Relaxed structures: Pm-3m SrZrO3(110) on Fm-3m RbI(110)

3 cells of SrZrO3(110) on 2 of RbI(110), with [1-11] along [001]; the film is strained by +2.0% and +2.0% in the plane and −1.3% along its normal. The learned potential PET-MAD placed the film on the substrate, for up to three pairs of terminations. DFT then relaxed up to 6 Å on each side of the interface, with the rest of the substrate held and the rest of the film rigid, and the same atoms of each slab alone.

The interface (14 I, 63 O, 14 Rb, 21 Sr and 21 Zr atoms), relaxed in r2SCAN+rVV10:
133
Lattice="0 7.3152 0 -10.3452 0 0 0 0 50.4" pbc="T T F"
I -5.172 3.662 6.926
I 0.001 3.662 6.926
Rb -10.344 0 7.002
Rb -5.171 0 7.002
I -7.76 0.004 9.442
I -2.588 0.004 9.442
Rb -7.756 3.661 9.452
Rb -2.583 3.661 9.452
Rb -5.173 0 12.073
Rb 0 0 12.073
I -5.173 3.658 12.073
I 0 3.658 12.073
I -7.759 0 14.659
I -2.586 0 14.659
Rb -7.759 3.658 14.659
Rb -2.586 3.658 14.659
Rb -5.173 0 17.246
Rb 0 0 17.246
I -5.173 3.658 17.246
I 0 3.658 17.246
I -7.779 0.118 19.535
Rb -7.716 3.706 19.64
I -2.591 7.275 20.069
Rb -2.614 3.628 20.15
Rb -9.956 1.019 22.314
Rb -5.949 6.283 22.307
I -5.536 2.623 22.489
I -9.448 4.839 22.522
O -7.726 0.427 24.235
O -0.813 2.689 24.243
O -4.172 5.42 24.347
Sr -8.531 2.765 25.232
Sr -1.682 5.067 25.162
O -0.227 7.231 25.204
Zr -5.081 4.023 25.333
Zr -8.6 6.405 25.319
Sr -5.156 0.345 25.419
Zr -1.676 1.478 25.446
O -6.998 4.977 25.384
O -3.541 2.531 25.572
O -6.317 2.365 26.397
O -9.727 4.719 26.376
O -2.85 7.156 26.373
O -8.054 7.271 27.018
O -0.975 2.263 27.078
O -4.573 4.8 27.074
O -5.241 0.158 28.096
Zr -6.915 1.47 28.13
Zr -10.338 3.884 28.128
O -1.795 4.991 28.145
Zr -3.446 6.306 28.12
O -8.658 2.619 28.231
Sr -3.369 2.821 28.249
Sr -6.817 5.238 28.222
Sr -10.222 0.354 28.336
O -7.773 0.214 29.6
O -2.6 0.214 29.6
O -6.049 2.653 29.6
O -0.876 2.653 29.6
O -9.497 5.091 29.6
O -4.324 5.091 29.6
Sr -5.186 0.214 31.044
O -0.014 0.214 31.044
Zr -1.738 1.433 31.044
Sr -8.635 2.653 31.044
O -3.462 2.653 31.044
Zr -5.186 3.872 31.044
O -6.911 5.091 31.044
Sr -1.738 5.091 31.044
Zr -8.635 6.31 31.044
O -7.773 0.214 32.488
O -2.6 0.214 32.488
O -6.049 2.653 32.488
O -0.876 2.653 32.488
O -9.497 5.091 32.488
O -4.324 5.091 32.488
O -5.186 0.214 33.933
Sr -0.014 0.214 33.933
Zr -6.911 1.433 33.933
O -8.635 2.653 33.933
Sr -3.462 2.653 33.933
Zr -0.014 3.872 33.933
Sr -6.911 5.091 33.933
O -1.738 5.091 33.933
Zr -3.462 6.31 33.933
O -7.773 0.214 35.377
O -2.6 0.214 35.377
O -6.049 2.653 35.377
O -0.876 2.653 35.377
O -9.497 5.091 35.377
O -4.324 5.091 35.377
Sr -5.186 0.214 36.821
O -0.014 0.214 36.821
Zr -1.738 1.433 36.821
Sr -8.635 2.653 36.821
O -3.462 2.653 36.821
Zr -5.186 3.872 36.821
O -6.911 5.091 36.821
Sr -1.738 5.091 36.821
Zr -8.635 6.31 36.821
O -7.773 0.214 38.265
O -2.6 0.214 38.265
O -6.049 2.653 38.265
O -0.876 2.653 38.265
O -9.497 5.091 38.265
O -4.324 5.091 38.265
Sr -10.25 0.373 39.583
Sr -3.353 2.811 39.583
Sr -6.802 5.249 39.583
O -5.248 0.128 39.722
O -8.697 2.566 39.722
O -1.8 5.004 39.722
Zr -6.894 1.46 39.753
Zr -10.342 3.899 39.753
Zr -3.445 6.337 39.753
O -1.107 2.325 40.797
O -4.556 4.764 40.797
O -8.004 7.202 40.797
O -6.261 2.353 41.454
O -9.709 4.792 41.454
O -2.813 7.23 41.454
Zr -1.621 1.599 42.534
Zr -5.069 4.037 42.534
Zr -8.517 6.476 42.534
O -0.146 0.027 42.629
Sr -5.128 0.302 42.603
O -3.595 2.465 42.629
Sr -8.576 2.74 42.603
O -7.043 4.904 42.629
Sr -1.679 5.178 42.603
O -7.553 0.526 43.472
O -0.656 2.964 43.472
O -4.105 5.402 43.472

The strained slab of Pm-3m SrZrO3(110) alone (63 O, 21 Sr and 21 Zr atoms), relaxed in r2SCAN+rVV10:
105
Lattice="0 7.3152 0 -10.3452 0 0 0 0 33.6" pbc="T T F"
O -7.561 0.514 7.263
O -0.665 2.953 7.263
O -4.113 5.391 7.263
O -0.15 0.022 8.113
Sr -5.129 0.297 8.132
O -3.598 2.462 8.117
Sr -8.577 2.736 8.131
O -7.047 4.899 8.115
Sr -1.681 5.174 8.13
Zr -1.627 1.591 8.206
Zr -5.076 4.03 8.206
Zr -8.524 6.468 8.205
O -6.258 2.357 9.283
O -9.706 4.796 9.283
O -2.809 7.234 9.283
O -1.103 2.328 9.935
O -4.554 4.769 9.935
O -8.002 7.207 9.935
O -5.245 0.132 11.005
Zr -6.894 1.458 10.984
O -8.693 2.571 11.006
Zr -10.343 3.897 10.984
O -1.798 5.007 11.005
Zr -3.446 6.335 10.984
Sr -10.252 0.366 11.146
Sr -3.356 2.804 11.144
Sr -6.805 5.242 11.145
O -7.775 0.212 12.467
O -2.602 0.212 12.467
O -6.05 2.651 12.467
O -0.878 2.651 12.467
O -9.499 5.089 12.467
O -4.326 5.089 12.467
Sr -5.188 0.212 13.912
O -0.016 0.212 13.912
Zr -1.74 1.431 13.912
Sr -8.637 2.651 13.912
O -3.464 2.651 13.912
Zr -5.188 3.87 13.912
O -6.912 5.089 13.912
Sr -1.74 5.089 13.912
Zr -8.637 6.308 13.912
O -7.775 0.212 15.356
O -2.602 0.212 15.356
O -6.05 2.651 15.356
O -0.878 2.651 15.356
O -9.499 5.089 15.356
O -4.326 5.089 15.356
O -5.188 0.212 16.8
Sr -0.016 0.212 16.8
Zr -6.912 1.431 16.8
O -8.637 2.651 16.8
Sr -3.464 2.651 16.8
Zr -0.016 3.87 16.8
Sr -6.912 5.089 16.8
O -1.74 5.089 16.8
Zr -3.464 6.308 16.8
O -7.775 0.212 18.244
O -2.602 0.212 18.244
O -6.05 2.651 18.244
O -0.878 2.651 18.244
O -9.499 5.089 18.244
O -4.326 5.089 18.244
Sr -5.188 0.212 19.688
O -0.016 0.212 19.688
Zr -1.74 1.431 19.688
Sr -8.637 2.651 19.688
O -3.464 2.651 19.688
Zr -5.188 3.87 19.688
O -6.912 5.089 19.688
Sr -1.74 5.089 19.688
Zr -8.637 6.308 19.688
O -7.775 0.212 21.133
O -2.602 0.212 21.133
O -6.05 2.651 21.133
O -0.878 2.651 21.133
O -9.499 5.089 21.133
O -4.326 5.089 21.133
Sr -10.252 0.37 22.451
Sr -3.355 2.809 22.451
Sr -6.803 5.247 22.451
O -5.25 0.126 22.59
Zr -6.896 1.458 22.62
O -8.699 2.564 22.59
Zr -10.344 3.897 22.62
O -1.802 5.002 22.59
Zr -3.447 6.335 22.62
O -1.109 2.323 23.664
O -4.558 4.762 23.664
O -8.006 7.2 23.664
O -6.263 2.351 24.321
O -9.711 4.79 24.321
O -2.814 7.228 24.321
Zr -1.622 1.597 25.401
Zr -5.071 4.035 25.401
Zr -8.519 6.474 25.401
O -0.148 0.025 25.497
Sr -5.13 0.3 25.471
O -3.596 2.463 25.497
Sr -8.578 2.738 25.471
O -7.045 4.902 25.497
Sr -1.681 5.176 25.471
O -7.555 0.523 26.339
O -0.658 2.962 26.339
O -4.107 5.4 26.339
